Trigonal Hf2Ti2Ru from first principles

Hf2Ti2Ru was derived from Ti4Ru (R-3m; itself a constructed crystal) by replacing 50% of the Ti by Nb in an ordered pattern, then replacing Nb by Hf.

The geometry is from r2SCAN (our DFT code, 500 eV cutoff) under symmetry constraints. Values from the hybrid HSE06 (our DFT code), PBEsol (our DFT code) and the machine-learned potential MACE-MPA-0 follow a separate relaxation.

Computing times, on virtual CPUs of a shared AMD EPYC server
Method | k-points | One run
r2SCAN (our DFT code) | 10×10×10 | 63 s on 1 CPU
r2SCAN (VASP) | 10×10×10 | not given
PBEsol (our DFT code) | 10×10×10 | 38 s on 1 CPU
SCAN+rVV10 (VASP) | 10×10×10 | not given
r2SCAN+rVV10 (our DFT code) | 10×10×10 | 39 s on 1 CPU
HISS (our DFT code) | 8×8×8 | 61 s on 6 CPUs
HSE06 (our DFT code) | 8×8×8 | 36 s on 6 CPUs
MACE-MPA-0 | n/a | under 1 s on 1 CPU
One run is the wall time to compute the 5-atom cell from scratch, at fixed geometry with those k-points, plus any analysis of its bands, orbitals and charges, which differs between methods.

HSE06 tends to make a metal's bands too wide and its moments too large, so a GGA is often nearer to measurement. The density of states is a broadened average over interpolated bands, and can be 20% or more from the value at the Fermi level itself.

The crystal is trigonal (R-3m). Its primitive cell in POSCAR format:
Hf2Ti2Ru
1.0
2.3139 1.3359 4.8555
-2.3139 1.3359 4.8555
0 -2.6719 4.8555
Ti Hf Ru
2 2 1
Direct
0.1763 0.1763 0.1763
0.8237 0.8237 0.8237
0.397 0.397 0.397
0.603 0.603 0.603
0 0 0

Property | r2SCAN | HSE06 | PBEsol | MACE-MPA-0
Formation energy (eV/atom) | −0.398 | −0.450 | −0.354 | −0.341
Volume per atom (Å³) | 18.01 | 18.08 | 17.52 | 17.94
Bulk modulus (GPa) | n/a | n/a | 144 | 133
Density of states at E_F (states/eV per atom) | 0.60 | 0.39 | 0.73 | n/a
Shear modulus (GPa) | n/a | n/a | 74 | 46
Debye temperature from elasticity (K) | n/a | n/a | 340 | 271
Highest phonon at Γ (cm⁻¹) | 249 | 265 | 239 | 184

It has no band gap in r2SCAN. It has none in HISS or HSE06 either. The hybrid HISS in our DFT code disagrees on the shear modulus, giving 103 GPa.

At 0 K, r2SCAN finds no imaginary vibration at the zone centre.